Relaxed point defects in TaSb3O8 (Pc)

Each is one defect in a periodic cell, named by the atoms that it adds and removes. Nearby atoms may have rearranged, and its site needn't be the most stable one. Unless it was free, the lattice is the bulk crystal's, which may come from another functional.

Ta in place of one Sb atom (O64Sb23Ta9, charge +1, atomic moments summing to 0.8 μB), loosely relaxed in r2SCAN:
96
Lattice="0 -11.0128 0 9.7919 -5.5064 -0.0052 0.0329 0 11.866" pbc="T T T"
Ta 9.788 -10.386 0.018
Sb 2.506 -7.605 0.043
Sb 2.447 -2.157 -0.001
Sb 7.379 -13.138 0.051
Ta 4.932 -10.462 0.114
Sb 7.33 -7.627 0.061
O 3.887 -12.042 0.637
O 3.438 -3.733 0.617
O 8.384 -14.723 0.667
O 8.774 -11.972 0.701
O 8.33 -9.221 0.659
O 8.781 -6.475 0.711
O 3.952 -6.411 0.783
O 3.538 -9.636 1.713
O 6.589 -13.277 1.922
O 5.902 -10.61 1.881
O 0.865 -10.496 1.906
O 6.589 -7.711 1.944
O 0.804 -5.033 1.901
O 5.755 -4.961 1.886
O 1.623 -2.266 1.874
O 1.737 -7.842 2.066
Sb 5.115 -6.72 2.934
Sb 0.199 -1.318 2.945
Sb 5.168 -12.322 3.013
Ta 2.214 -9.648 3.033
Sb 7.179 -9.538 3.005
Sb 0.255 -6.822 3.019
Sb 2.227 -4.063 2.98
Sb 7.177 -4.05 2.998
O 1.697 -11.398 4.021
O 5.757 -14.144 4.144
O 5.72 -8.638 4.076
O 6.556 -5.867 4.143
O 0.803 -3.14 4.108
O 6.565 -11.431 4.159
O 0.939 -8.646 4.219
O 1.608 -5.849 4.165
O 3.553 -10.113 4.855
O 3.563 -7.51 5.312
O 3.759 -4.751 5.315
O 8.738 -15.871 5.375
O 8.459 -13.126 5.365
O 3.687 -12.971 5.361
O 8.684 -10.354 5.375
O 8.449 -7.619 5.361
Sb 4.857 -8.879 5.846
Ta 7.347 -11.665 5.948
Ta 2.45 -11.619 5.927
Ta 7.344 -6.149 5.924
Sb 0.036 -8.884 5.995
Sb 9.805 -8.894 5.952
Ta 2.445 -6.102 5.951
Sb 4.939 -3.375 5.97
O 6.106 -10.191 6.536
O 1.094 -1.805 6.485
O 1.426 -10.088 6.632
O 5.942 -7.379 6.564
O 1.058 -7.318 6.638
O 6.007 -12.906 6.704
O 1.385 -4.552 6.663
O 6.267 -4.624 6.653
O 3.373 -11.444 7.711
O 4.05 -8.757 7.733
O 8.995 -14.28 7.849
O 8.166 -11.505 7.829
O 8.984 -8.755 7.827
O 3.326 -5.977 7.778
O 8.141 -6.024 7.838
O 4.074 -3.228 7.824
Sb 4.724 -6.994 8.818
Sb 4.683 -12.473 8.877
Sb 9.583 -12.478 8.933
Sb 7.592 -9.753 8.923
Sb 2.695 -4.247 8.943
Sb 7.555 -4.243 8.904
Sb 2.697 -9.685 8.957
Sb 9.54 -6.96 8.962
O 3.261 -7.851 9.946
O 3.229 -2.363 10.002
O 8.158 -13.379 10.065
O 8.999 -10.638 10.08
O 8.131 -7.904 10.077
O 4.159 -5.125 10.052
O 8.994 -5.139 10.073
O 4.067 -10.561 10.169
O 5.993 -14.339 11.32
O 1.417 -11.661 11.291
O 6.33 -11.598 11.306
O 1.127 -8.928 11.311
O 1.436 -6.137 11.314
O 6.359 -6.109 11.269
O 1.067 -3.387 11.285
O 5.831 -8.822 11.478
Ta 4.957 -4.857 11.847
Ta 0.033 -10.393 11.862

Ta in place of one Sb atom (O64Sb23Ta9, charge -1, atomic moments summing to 0.9 μB), loosely relaxed in r2SCAN:
96
Lattice="0 -11.0128 0 9.7919 -5.5064 -0.0052 0.0329 0 11.866" pbc="T T T"
Sb 7.276 -7.646 -0.002
Ta 4.889 -4.853 0.023
Sb 7.348 -13.123 0.063
Ta 4.846 -10.454 0.128
Sb 2.487 -7.615 0.116
O 8.264 -9.25 0.614
O 8.729 -6.507 0.616
O 3.368 -3.741 0.633
O 8.317 -14.737 0.681
O 3.884 -12.095 0.653
O 8.772 -11.978 0.705
O 3.935 -6.387 0.825
O 3.351 -9.63 1.451
O 0.691 -10.596 1.877
O 5.782 -10.549 1.94
O 6.578 -7.687 1.899
O 0.787 -5.002 1.911
O 5.752 -4.916 1.907
O 1.594 -2.261 1.869
O 6.62 -13.213 1.971
O 1.68 -7.81 2.076
Ta 2.077 -9.719 2.944
Sb 7.155 -9.476 2.942
Sb 2.239 -4.047 2.945
Sb 0.054 -1.429 2.893
Sb 7.191 -15.029 2.977
Sb 5.131 -6.747 3.018
Sb 5.143 -12.292 3.063
Sb 0.254 -6.762 3.051
O 1.375 -11.458 4.031
O 5.79 -8.531 4.048
O 0.808 -3.153 4.089
O 5.797 -14.113 4.169
O 0.888 -8.675 4.171
O 6.585 -5.852 4.154
O 1.669 -5.845 4.158
O 6.47 -11.344 4.279
O 3.319 -10.274 4.266
O 3.73 -12.916 5.332
O 8.849 -10.443 5.299
O 3.594 -7.508 5.347
O 3.822 -4.739 5.335
O 8.781 -15.907 5.438
O 8.475 -13.175 5.375
O 8.465 -7.653 5.367
Ta 2.424 -11.581 5.781
Sb 4.915 -8.993 5.935
Ta 7.349 -6.183 5.936
Ta 2.508 -6.128 5.95
Sb 0.06 -3.402 5.949
Ta 7.443 -11.651 5.952
Sb 0.069 -8.894 5.989
Sb 4.977 -3.343 5.981
O 1.133 -1.776 6.442
O 1.581 -9.998 6.55
O 5.968 -7.37 6.577
O 1.08 -7.304 6.615
O 6.014 -12.841 6.708
O 6.32 -4.588 6.665
O 1.464 -4.506 6.667
O 6.673 -10.099 6.847
O 3.353 -11.412 7.685
O 8.339 -11.631 7.846
O 9.019 -8.799 7.82
O 8.13 -6.054 7.847
O 3.331 -5.975 7.813
O 4.073 -3.211 7.816
O 9.068 -14.35 7.866
O 4.139 -8.702 7.979
Sb 7.57 -9.912 8.773
Sb 4.629 -12.442 8.854
Sb 4.727 -6.973 8.924
Sb 7.556 -4.261 8.853
Sb 2.671 -4.25 8.916
Sb 9.669 -12.552 9.033
Sb 2.696 -9.645 8.975
Sb 9.501 -7.015 8.989
O 8.063 -7.9 10.038
O 3.188 -2.344 9.992
O 8.146 -13.381 10.084
O 9.099 -10.712 10.056
O 3.246 -7.811 10.055
O 8.965 -5.151 10.052
O 4.116 -5.071 10.087
O 4 -10.58 10.204
O 1.41 -11.629 11.293
O 1.041 -8.896 11.333
O 6.297 -6.103 11.26
O 1.009 -3.349 11.278
O 5.944 -14.312 11.363
O 6.303 -11.576 11.367
O 1.449 -6.112 11.37
O 5.748 -8.817 11.481
Ta 9.774 -15.898 11.835
Ta 9.802 -10.394 11.852
Sb 2.446 -2.149 11.858

Ta in place of one O atom (O63Sb24Ta9, charge +1), loosely relaxed in r2SCAN:
96
Lattice="0 -11.0128 0 9.7919 -5.5064 -0.0052 0.0329 0 11.866" pbc="T T T"
Ta 5.07 -13.273 0.041
Ta 4.821 -10.198 0.029
Sb 2.332 -7.579 0.01
Sb 7.435 -7.645 0.056
Ta 4.944 -5.102 0.052
O 8.964 -6.582 0.641
O 8.776 -12.047 0.708
O 8.182 -9.333 0.731
O 3.242 -9.193 0.689
O 3.729 -3.668 0.712
O 3.737 -6.466 0.765
O 8.436 -14.819 0.873
O 3.917 -11.851 0.934
O 0.886 -10.545 1.841
O 6.096 -13.225 1.89
O 5.667 -10.327 1.949
O 1.541 -7.711 1.9
O 5.724 -5.062 1.934
O 0.758 -4.964 1.876
O 1.5 -2.257 1.908
O 6.632 -7.659 1.966
Sb 2.223 -9.48 2.904
Sb 7.195 -9.471 2.941
Sb 0.161 -6.74 3.01
Sb 2.17 -3.999 2.977
Sb 6.978 -3.94 3.028
Sb 0.188 -1.184 3.015
Sb 4.978 -12.025 3.101
Sb 5.136 -6.8 3.067
O 5.552 -14.115 4.136
O 1.669 -11.394 4.14
O 6.629 -11.383 4.092
O 0.757 -8.633 4.074
O 1.637 -5.881 4.149
O 5.736 -8.611 4.165
O 6.525 -5.851 4.181
O 0.796 -3.112 4.166
O 8.783 -4.966 5.331
O 8.385 -13.214 5.355
O 3.917 -10.462 5.402
O 8.841 -10.435 5.353
O 3.493 -7.688 5.425
O 8.381 -7.716 5.438
O 3.871 -4.937 5.376
O 3.447 -2.196 5.47
Ta 2.434 -11.664 5.93
Ta 7.414 -11.65 5.861
Sb 0.032 -8.941 5.908
Ta 2.46 -6.159 5.904
Ta 7.366 -6.186 5.931
Sb 4.937 -8.922 5.983
Sb 0.065 -3.407 6.002
Sb 4.929 -3.412 5.957
O 5.91 -12.789 6.535
O 1.466 -10.05 6.589
O 6.377 -10.081 6.625
O 0.979 -7.311 6.576
O 5.883 -7.317 6.645
O 6.384 -4.549 6.62
O 1.483 -4.57 6.717
O 0.967 -1.786 6.653
O 9.05 -14.344 7.773
O 8.189 -11.575 7.771
O 8.14 -6.061 7.832
O 4.264 -3.237 7.831
O 3.188 -11.58 7.885
O 4.08 -8.836 7.853
O 9.009 -8.848 7.869
O 3.302 -6.029 7.861
Sb 4.953 -12.218 8.609
Sb 9.694 -12.505 8.737
Sb 7.572 -4.276 8.811
Sb 7.551 -9.844 8.894
Sb 4.714 -7.111 8.911
Sb 9.536 -7.059 8.924
Sb 2.905 -4.275 8.866
Sb 2.602 -9.789 8.958
O 8.319 -13.441 9.901
O 8.069 -7.936 10.035
O 4.366 -13.383 10.14
O 8.906 -10.763 10.083
O 4.061 -10.512 10.104
O 3.197 -7.859 10.067
O 4.271 -5.162 10.078
O 8.915 -5.13 10.095
O 1.486 -11.374 11.036
O 1.449 -5.99 11.245
O 0.615 -3.276 11.188
O 6.07 -11.541 11.253
O 0.896 -8.727 11.289
O 6.525 -6.056 11.347
O 5.869 -8.684 11.414
Sb 7.691 -13.357 11.75
Ta 0.052 -10.393 11.814
Ta 9.741 -10.413 11.837
Sb 2.126 -2.104 11.803

Ta in place of one O atom (O63Sb24Ta9, charge +3), loosely relaxed in r2SCAN:
96
Lattice="0 -11.0128 0 9.7919 -5.5064 -0.0052 0.0329 0 11.866" pbc="T T T"
Ta 4.865 -10.132 0.049
Sb 7.451 -7.621 0.046
Sb 2.305 -2.082 0.034
Ta 5.238 -13.188 0.398
O 8.338 -9.266 0.625
O 8.921 -12.01 0.673
O 3.359 -9.121 0.689
O 8.933 -6.539 0.65
O 3.747 -6.376 0.744
O 3.655 -3.487 0.671
O 8.583 -14.82 0.828
O 3.725 -11.914 0.788
O 0.983 -10.592 1.796
O 5.659 -10.314 1.788
O 1.566 -7.727 1.848
O 0.838 -4.989 1.837
O 6.637 -7.684 1.923
O 5.655 -5.019 1.92
O 1.549 -2.284 1.882
O 6.054 -13.263 2.069
Sb 2.243 -9.498 2.935
Sb 0.168 -6.736 2.924
Sb 7.091 -9.592 2.952
Sb 5.127 -6.802 2.984
Sb 2.186 -4.056 3.01
Sb 0.236 -1.211 2.996
Sb 6.971 -4.018 3.089
Sb 4.736 -12.288 3.66
O 0.738 -8.652 4.021
O 1.704 -11.409 4.138
O 5.735 -8.627 4.134
O 1.655 -5.89 4.11
O 0.783 -3.153 4.13
O 6.429 -11.386 4.215
O 6.475 -5.84 4.178
O 5.583 -3.132 4.277
O 8.354 -13.174 5.268
O 3.921 -10.485 5.336
O 8.757 -10.446 5.304
O 8.699 -4.918 5.289
O 3.497 -7.7 5.396
O 8.393 -7.695 5.415
O 3.822 -4.87 5.423
O 3.64 -2.051 5.384
Sb 9.757 -14.4 5.831
Ta 7.356 -11.68 5.947
Ta 2.462 -6.177 5.874
Ta 7.363 -6.203 5.93
Ta 2.358 -11.602 6.02
Sb 4.937 -8.946 5.951
Sb 0.019 -3.464 5.963
Sb 4.919 -3.43 6.137
O 1.401 -10.023 6.512
O 0.955 -7.311 6.533
O 1.048 -1.878 6.548
O 5.979 -12.867 6.65
O 5.87 -7.327 6.626
O 6.356 -10.073 6.667
O 1.419 -4.626 6.699
O 6.336 -4.619 6.74
O 9.027 -14.307 7.719
O 8.22 -11.543 7.784
O 4.097 -8.802 7.829
O 9.003 -8.812 7.829
O 3.269 -6.062 7.831
O 8.179 -6.046 7.802
O 3.091 -11.488 7.896
O 4.054 -3.227 7.9
Sb 9.752 -12.497 8.674
Sb 4.758 -7.07 8.797
Sb 7.606 -4.272 8.792
Sb 7.593 -9.806 8.881
Sb 9.586 -7.016 8.928
Sb 2.704 -4.348 8.855
Sb 4.65 -12.206 8.969
Sb 2.577 -9.609 8.971
O 8.419 -13.427 9.903
O 9.012 -10.661 10.054
O 3.986 -10.482 10.083
O 8.163 -7.895 10.05
O 3.292 -7.84 10.054
O 4.221 -5.063 10.056
O 9.014 -5.147 10.055
O 3.69 -2.27 10.38
O 1.483 -11.622 11.045
O 5.914 -11.671 11.169
O 1.085 -8.864 11.212
O 1.467 -6.058 11.154
O 1.093 -3.359 11.202
O 5.954 -8.727 11.292
O 6.466 -6.046 11.33
Sb 7.835 -13.348 11.738
Ta 0.13 -10.442 11.805
Ta 4.943 -5.054 11.819
Ta 0.043 -4.856 11.796
Sb 2.41 -7.569 11.855

Ta in place of one O atom (O63Sb24Ta9, charge +5), relaxed in r2SCAN:
96
Lattice="0 -11.0128 0 9.7919 -5.5064 -0.0052 0.0329 0 11.866" pbc="T T T"
Ta 9.732 -10.364 0.003
Ta 4.916 -4.79 0.009
Sb 7.454 -13.186 0.08
Sb 7.399 -7.544 0.06
O 3.508 -9.07 0.601
O 8.373 -14.789 0.719
O 3.632 -11.672 0.703
O 8.331 -9.188 0.683
O 3.51 -3.547 0.699
O 8.833 -11.993 0.768
O 3.761 -6.375 0.757
O 8.842 -6.43 0.77
O 1.013 -10.61 1.717
O 5.595 -10.422 1.816
O 6.517 -7.684 1.903
O 0.858 -5.06 1.897
O 5.681 -4.948 1.909
O 1.623 -2.178 1.912
O 6.641 -13.249 1.958
Sb 2.957 -10.299 2.044
Sb 7.019 -9.503 2.938
Sb 0.178 -1.164 2.914
Sb 5.058 -6.687 2.962
Sb 7.169 -4.1 3.005
Sb 2.217 -3.974 3.026
Sb 5.189 -12.44 3.085
O 1.478 -8.175 3.106
Sb 0.125 -6.569 3.117
O 5.616 -8.604 4.104
O 0.73 -3.067 4.11
O 5.72 -14.165 4.152
O 6.439 -11.366 4.183
O 6.496 -5.86 4.152
O 1.598 -5.75 4.216
O 1.612 -11.167 4.252
Ta 2.094 -9.189 4.611
O 3.761 -10.304 5.233
O 8.176 -13.21 5.31
O 8.753 -10.491 5.318
O 3.285 -7.81 5.316
O 3.515 -2.172 5.333
O 8.225 -7.746 5.393
O 8.693 -4.979 5.375
O 3.86 -4.933 5.359
Sb 4.952 -8.893 5.95
Sb 9.691 -8.905 5.913
Ta 7.309 -6.161 5.938
Sb 9.606 -14.354 5.975
Ta 2.42 -11.825 6.035
Ta 7.295 -11.65 5.971
Sb 4.918 -3.445 5.995
Ta 2.333 -5.982 6.058
O 0.901 -1.772 6.532
O 1.661 -9.974 6.574
O 6.318 -10.049 6.631
O 0.931 -7.189 6.602
O 5.712 -7.228 6.587
O 1.414 -4.426 6.624
O 5.817 -12.817 6.663
O 6.331 -4.561 6.696
O 8.958 -14.321 7.835
O 3.327 -11.608 7.784
O 8.106 -11.554 7.838
O 4.118 -8.801 7.788
O 8.989 -8.807 7.824
O 3.248 -6.024 7.834
O 8.075 -6.076 7.852
O 4.07 -3.308 7.854
Sb 4.773 -12.603 8.849
Sb 2.721 -9.814 8.842
Sb 4.756 -6.968 8.762
Sb 9.557 -12.468 8.95
Sb 7.569 -9.736 8.9
Sb 9.562 -6.969 8.937
Sb 7.513 -4.292 8.903
Sb 2.666 -4.228 9.052
O 3.324 -7.905 9.932
O 4.2 -10.624 10.012
O 9.01 -5.12 10.048
O 8.206 -13.426 10.103
O 8.956 -10.653 10.1
O 8.193 -7.869 10.097
O 4.111 -5.116 10.124
O 3.28 -2.381 10.063
O 1.376 -11.661 11.132
O 1.404 -6.076 11.163
O 6.009 -14.329 11.35
O 6.399 -11.667 11.32
O 6.027 -8.781 11.251
O 6.333 -6.07 11.34
O 1.07 -3.393 11.332
O 1.121 -8.772 11.505
Sb 2.583 -7.494 11.646
Ta 5.148 -10.346 11.678
Ta 0.053 -10.349 11.801
Sb 2.43 -2.108 11.855

Ta in place of one O atom (O63Sb24Ta9, charge +7), loosely relaxed in r2SCAN:
96
Lattice="0 -11.0128 0 9.7919 -5.5064 -0.0052 0.0329 0 11.866" pbc="T T T"
Ta 9.745 -10.343 0.049
Sb 2.345 -7.538 0.024
Ta 9.741 -15.805 0.057
Sb 7.44 -7.552 0.101
Ta 4.91 -4.994 0.082
Ta 4.92 -10.012 0.221
Sb 2.069 -2.038 0.186
O 3.653 -3.306 0.373
O 3.768 -11.876 0.672
O 3.393 -9.066 0.738
O 3.772 -6.349 0.701
O 8.287 -14.649 0.768
O 8.301 -9.187 0.765
O 8.846 -6.429 0.786
O 8.758 -11.923 0.865
O 0.783 -10.471 1.929
O 5.698 -10.306 1.917
O 1.578 -7.677 1.911
O 0.782 -4.962 1.928
O 6.58 -7.659 1.962
O 5.649 -4.923 1.95
O 1.575 -2.209 2.02
Sb 7.177 -9.479 2.973
Sb 2.18 -9.445 2.98
Sb 0.149 -6.732 3.019
Sb 5.1 -6.833 3.091
Sb 2.208 -4.144 3.146
Sb 0.174 -1.207 3.106
Sb 7.112 -4.204 3.188
Sb 4.693 -12.037 3.717
O 5.705 -14.11 4.115
O 0.756 -8.612 4.133
O 1.677 -11.4 4.184
O 6.503 -11.383 4.237
O 5.746 -8.592 4.183
O 1.639 -5.901 4.186
O 6.554 -5.894 4.185
O 0.865 -3.147 4.241
O 3.985 -10.535 5.16
O 3.805 -4.967 5.233
O 8.732 -4.941 5.275
O 3.695 -2.07 5.261
O 8.34 -13.227 5.379
O 8.829 -10.419 5.366
O 3.488 -7.779 5.48
O 8.495 -7.703 5.49
Sb 9.771 -14.451 5.926
Ta 7.499 -11.618 5.915
Sb 4.928 -3.567 5.877
Ta 2.36 -11.606 5.996
Sb 4.957 -8.986 6.001
Ta 2.455 -6.255 5.974
Ta 7.402 -6.257 6.033
Sb 0.114 -3.443 6.068
O 5.934 -12.93 6.624
O 1.466 -10.056 6.6
O 5.938 -7.393 6.648
O 0.939 -7.331 6.617
O 6.333 -4.644 6.636
O 6.272 -10.225 6.725
O 1.492 -4.642 6.742
O 1.181 -1.89 6.67
O 3.49 -11.469 7.696
O 4.093 -3.291 7.724
O 9.052 -14.349 7.822
O 8.198 -11.553 7.824
O 3.316 -6.06 7.836
O 8.213 -6.044 7.844
O 4.162 -8.845 7.914
O 9.101 -8.818 7.931
Sb 4.985 -12.562 8.285
Sb 9.707 -12.525 8.735
Sb 4.747 -7.046 8.908
Sb 2.7 -4.335 8.898
Sb 7.593 -4.308 8.868
Sb 7.621 -9.753 8.966
Sb 9.625 -6.978 9.038
Sb 2.868 -9.857 9.127
O 8.227 -13.378 9.923
O 3.183 -2.189 10.017
O 3.292 -7.921 10.123
O 8.182 -7.858 10.124
O 8.956 -5.124 10.146
O 4.217 -5.043 10.095
O 8.919 -10.687 10.2
O 4.33 -10.734 10.291
Ta 4.675 -12.838 11.123
O 1.401 -11.494 11.244
O 0.984 -8.781 11.337
O 5.98 -8.687 11.326
O 1.402 -6.021 11.262
O 0.926 -3.287 11.261
O 6.046 -14.214 11.397
O 6.395 -6.031 11.364
O 6.31 -11.719 11.471
Sb 7.709 -13.09 11.718

Ta in place of one O atom (O63Sb24Ta9, charge -1), relaxed in r2SCAN:
96
Lattice="0 -11.0128 0 9.7919 -5.5064 -0.0052 0.0329 0 11.866" pbc="T T T"
Sb 2.424 -2.159 0.025
Sb 7.443 -13.279 0.148
O 3.304 -9.223 0.564
O 8.206 -9.211 0.551
O 8.708 -6.481 0.621
O 3.81 -11.99 0.68
O 3.876 -6.499 0.685
O 3.334 -3.762 0.686
O 8.874 -11.881 0.755
O 0.044 -9.917 1.691
O 6.399 -7.725 1.83
O 1.69 -7.589 1.794
O 5.668 -4.847 1.782
O 1.541 -2.222 1.847
O 0.833 -4.864 1.868
O 6.357 -13.123 2.031
O 5.361 -10.358 1.999
Sb 2.979 -9.117 2.601
Sb 9.391 -7.427 2.623
Sb 7.05 -9.495 2.908
Sb 4.871 -6.856 2.907
Sb 0.246 -6.671 2.921
Sb 2.266 -3.925 2.936
Sb 6.928 -3.946 3.014
Sb 4.949 -12.203 3.092
Ta 0.417 -10.391 3.521
O 0.79 -8.522 3.969
O 1.743 -5.863 4.086
O 6.493 -5.806 4.1
O 0.805 -3.132 4.107
O 5.581 -14.105 4.192
O 6.387 -11.36 4.237
O 5.755 -8.53 4.162
O 1.684 -11.486 4.352
O 8.86 -5.141 4.795
O 8.31 -13.123 5.347
O 3.932 -10.434 5.35
O 8.758 -10.392 5.32
O 8.405 -7.684 5.321
O 3.491 -7.686 5.399
O 3.965 -4.931 5.475
O 3.518 -2.227 5.542
Ta 7.31 -6.183 5.8
Ta 7.345 -11.638 5.918
Ta 2.485 -6.115 5.898
Sb 0.048 -3.386 5.921
Sb 4.93 -8.891 5.981
Ta 2.556 -11.673 6.05
Sb 4.983 -3.398 6.058
Sb 0.035 -8.777 6.165
O 6.559 -4.467 6.516
O 5.917 -7.259 6.562
O 1.5 -4.487 6.577
O 5.933 -12.811 6.732
O 6.378 -9.973 6.675
O 1.014 -7.133 6.659
O 0.967 -1.796 6.71
O 1.75 -10.157 6.974
O 8.256 -5.916 7.664
O 8.163 -11.468 7.81
O 8.953 -8.782 7.788
O 3.24 -6.051 7.837
O 3.461 -11.684 7.907
O 4.126 -8.822 7.856
O 4.22 -3.411 7.944
O 8.962 -14.169 8.017
Sb 9.548 -7.024 8.721
Sb 2.717 -9.94 8.838
Sb 7.474 -9.749 8.842
Sb 7.487 -15.166 8.892
Sb 2.643 -4.302 8.889
Sb 4.812 -12.641 9.043
Sb 9.519 -12.404 9.021
Sb 4.641 -6.977 8.958
O 8.031 -7.83 9.926
O 7.99 -13.251 10.016
O 3.217 -7.873 10.025
O 4.258 -10.753 10.077
O 8.935 -10.56 10.064
O 4.018 -5.186 10.082
O 8.822 -5.016 10.127
O 3.217 -2.402 10.066
O 0.916 -8.729 11.237
O 6.278 -6.073 11.212
O 1.43 -5.983 11.186
O 5.799 -3.303 11.215
O 1.47 -11.534 11.339
O 5.852 -8.857 11.271
O 0.964 -3.241 11.277
O 6.417 -11.646 11.555
Ta 0.088 -10.382 11.713
Ta 4.978 -10.482 11.839
Ta 9.756 -10.328 11.842
Sb 7.281 -7.615 11.773
Sb 2.428 -7.529 11.777
Ta 4.898 -4.814 11.853

Ta in place of one O atom (O63Sb24Ta9, charge -3), loosely relaxed in r2SCAN:
96
Lattice="0 -11.0128 0 9.7919 -5.5064 -0.0052 0.0329 0 11.866" pbc="T T T"
Ta 0.077 -10.146 0.018
Sb 7.383 -13.257 0.093
Sb 2.4 -2.096 0.068
O 3.411 -9.174 0.552
O 3.927 -6.445 0.62
O 3.326 -3.738 0.604
O 8.983 -12.014 0.735
O 3.84 -11.945 0.67
O 8.143 -9.494 0.7
O 9.162 -5.799 1.455
O 9.57 -14.53 1.71
O 5.664 -4.895 1.701
O 1.875 -7.53 1.81
O 5.561 -10.441 1.909
O 6.409 -7.81 1.918
O 0.821 -4.934 1.869
O 6.325 -13.167 1.999
O 1.707 -2.275 1.963
Sb 2.705 -9.318 2.607
Sb 7.218 -9.509 2.724
Sb 0.17 -6.911 2.715
Sb 9.639 -7.533 2.825
Sb 2.344 -4.165 2.894
Sb 4.961 -12.133 3.039
Sb 6.815 -3.98 2.991
Sb 4.969 -7.063 3.083
Ta 0.073 -10.379 3.189
O 0.966 -8.709 3.959
O 1.732 -5.947 4.085
O 6.354 -5.91 4.092
O 5.467 -3.137 4.139
O 6.426 -11.461 4.211
O 5.755 -8.645 4.18
O 0.97 -3.244 4.165
O 1.529 -11.219 4.441
O 8.685 -5.175 4.648
O 8.353 -13.202 5.288
O 8.795 -10.463 5.277
O 8.459 -7.716 5.278
O 3.989 -10.493 5.387
O 3.575 -7.705 5.432
O 3.888 -4.931 5.439
O 3.469 -2.212 5.467
Ta 2.463 -6.201 5.834
Ta 7.338 -6.191 5.81
Ta 7.391 -11.729 5.852
Ta 2.5 -11.643 5.941
Sb 0.053 -3.467 5.912
Sb 4.987 -8.963 6.004
Sb 4.919 -3.399 6.026
Sb 0.108 -8.948 6.095
O 6.008 -7.339 6.543
O 6.467 -4.54 6.462
O 1.038 -7.28 6.624
O 1.471 -4.588 6.625
O 5.948 -12.868 6.678
O 6.449 -10.044 6.673
O 0.971 -1.863 6.722
O 1.771 -10.101 6.955
O 8.326 -5.946 7.595
O 8.983 -8.891 7.735
O 8.235 -11.557 7.754
O 3.185 -6.06 7.819
O 3.401 -11.67 7.893
O 4.189 -8.853 7.856
O 4.117 -3.399 7.893
O 9.156 -14.277 8.071
Sb 9.556 -7.124 8.637
Sb 2.74 -9.919 8.804
Sb 7.456 -9.832 8.811
Sb 2.551 -4.343 8.79
Sb 9.622 -12.416 8.924
Sb 7.584 -15.078 9.006
Sb 4.679 -6.869 8.951
Sb 4.712 -12.633 9.058
O 7.931 -7.895 9.664
O 8.059 -13.239 9.953
O 8.971 -10.567 10.048
O 3.314 -7.834 10.01
O 3.965 -5.137 9.998
O 4.271 -10.739 10.062
O 3.101 -2.315 10.075
O 8.783 -4.96 10.378
O 6.147 -6.051 10.963
O 5.789 -3.291 11.09
O 5.938 -8.828 11.25
O 1.034 -8.642 11.219
O 1.473 -5.949 11.196
O 0.843 -3.145 11.42
O 6.435 -11.631 11.451
O 1.391 -11.458 11.495
Sb 7.378 -7.503 11.66
Ta 5.019 -10.399 11.81
Ta 9.751 -10.331 11.839
Sb 2.532 -7.474 11.758
Ta 4.887 -4.817 11.783

Ta in place of one O atom (O63Sb24Ta9, charge +2, atomic moments summing to 0.6 μB), loosely relaxed in r2SCAN:
96
Lattice="0 -11.0128 0 9.7919 -5.5064 -0.0052 0.0329 0 11.866" pbc="T T T"
Ta 4.81 -10.154 0.025
Ta 5.094 -13.187 0.06
Sb 7.413 -7.624 0.052
Ta 4.861 -5.188 0.08
O 8.943 -6.581 0.649
O 8.802 -12.039 0.723
O 8.159 -9.328 0.708
O 3.207 -9.213 0.66
O 3.781 -6.568 0.735
O 3.857 -3.643 0.691
O 8.391 -14.831 0.857
O 3.925 -11.846 0.896
O 0.864 -10.53 1.845
O 6.098 -13.224 1.894
O 5.65 -10.318 1.946
O 1.551 -7.696 1.888
O 5.703 -5.074 1.937
O 0.741 -4.941 1.885
O 1.502 -2.245 1.891
O 6.627 -7.659 1.965
Sb 2.217 -9.487 2.914
Sb 7.196 -9.476 2.918
Sb 0.163 -6.733 3.004
Sb 2.149 -3.995 3.004
Sb 6.975 -3.96 3.02
Sb 0.188 -1.177 3.013
Sb 4.994 -12.042 3.148
Sb 5.141 -6.823 3.105
O 5.565 -14.105 4.14
O 1.676 -11.387 4.134
O 6.633 -11.382 4.101
O 0.765 -8.627 4.072
O 1.642 -5.867 4.145
O 5.755 -8.606 4.173
O 6.523 -5.85 4.191
O 0.8 -3.102 4.179
O 8.786 -4.973 5.331
O 8.39 -13.218 5.356
O 3.929 -10.468 5.392
O 8.854 -10.439 5.355
O 3.505 -7.689 5.423
O 8.384 -7.723 5.45
O 3.875 -4.937 5.371
O 3.46 -2.194 5.46
Ta 2.437 -11.669 5.929
Ta 7.432 -11.652 5.866
Sb 0.037 -8.947 5.904
Ta 2.467 -6.166 5.899
Ta 7.374 -6.194 5.936
Sb 4.946 -8.932 5.986
Sb 0.07 -3.41 6.015
Sb 4.934 -3.418 5.958
O 5.916 -12.795 6.544
O 6.387 -10.087 6.635
O 1.478 -10.05 6.586
O 0.983 -7.312 6.572
O 6.39 -4.551 6.628
O 5.881 -7.321 6.662
O 1.496 -4.57 6.728
O 0.976 -1.787 6.654
O 9.054 -14.35 7.768
O 8.201 -11.575 7.771
O 8.141 -6.06 7.832
O 4.262 -3.24 7.833
O 3.205 -11.589 7.88
O 9.014 -8.85 7.881
O 4.079 -8.842 7.853
O 3.304 -6.029 7.856
Sb 4.975 -12.241 8.59
Sb 9.707 -12.515 8.722
Sb 2.882 -4.28 8.844
Sb 7.566 -4.281 8.792
Sb 7.553 -9.852 8.894
Sb 2.605 -9.813 8.949
Sb 4.705 -7.126 8.895
Sb 9.53 -7.058 8.932
O 8.314 -13.43 9.884
O 8.047 -7.915 10.036
O 8.912 -10.767 10.094
O 4.067 -10.513 10.11
O 3.167 -7.863 10.054
O 4.229 -5.156 10.111
O 8.905 -5.134 10.096
O 4.447 -13.405 10.159
O 1.472 -11.385 11.062
O 0.588 -3.249 11.178
O 6.089 -11.512 11.271
O 0.835 -8.725 11.271
O 1.473 -5.966 11.283
O 5.842 -8.643 11.401
O 6.509 -6.015 11.356
Sb 7.729 -13.326 11.735
Ta 9.807 -15.909 11.815
Ta 9.733 -10.391 11.837
Sb 2.314 -7.614 11.847
Sb 2.105 -2.099 11.779
